Relaxed structures: Ge3Bi2Te6

In Ge3Bi2Te6, every Bi atom was replaced by Ga or In. Each began in the structure of Ge3Bi2Te6, and the atoms and the lattice relaxed within its symmetry.

Ge3Ga2Te6 (R-3m), unstable to distortion according to a learned potential, relaxed in rev-vdW-DF2 (Quantum ESPRESSO):
{"group": "R-3m", "cell": {"a": 4.12, "c": 60.372}, "sites": [["Ga", "6c", 0, 0, 0.4529], ["Ge", "3a", 0, 0, 0], ["Ge", "6c", 0, 0, 0.2744], ["Te", "6c", 0, 0, 0.0866], ["Te", "6c", 0, 0, 0.191], ["Te", "6c", 0, 0, 0.3624]]}

Ge3In2Te6 (R-3m), relaxed in rev-vdW-DF2 (Quantum ESPRESSO):
{"group": "R-3m", "cell": {"a": 4.255, "c": 60.831}, "sites": [["Ge", "3a", 0, 0, 0], ["Ge", "6c", 0, 0, 0.2769], ["In", "6c", 0, 0, 0.4505], ["Te", "6c", 0, 0, 0.0839], ["Te", "6c", 0, 0, 0.1912], ["Te", "6c", 0, 0, 0.3614]]}

Ge3In2Te6 (R-3m), held on the lattice of Ge3Bi2Te6, relaxed in r2SCAN+rVV10 (VASP):
{"group": "R-3m", "cell": {"a": 4.285, "c": 62.891}, "sites": [["Ge", "3a", 0, 0, 0], ["Ge", "6c", 0, 0, 0.279], ["In", "6c", 0, 0, 0.4465], ["Te", "6c", 0, 0, 0.0809], ["Te", "6c", 0, 0, 0.1968], ["Te", "6c", 0, 0, 0.3604]]}

Ge3In2Te6 (R-3m), held on the lattice of Ge3Bi2Te6, relaxed in rev-vdW-DF2 (Quantum ESPRESSO):
{"group": "R-3m", "cell": {"a": 4.308, "c": 62.452}, "sites": [["Ge", "3a", 0, 0, 0], ["Ge", "6c", 0, 0, 0.2782], ["In", "6c", 0, 0, 0.4481], ["Te", "6c", 0, 0, 0.082], ["Te", "6c", 0, 0, 0.1946], ["Te", "6c", 0, 0, 0.3608]]}
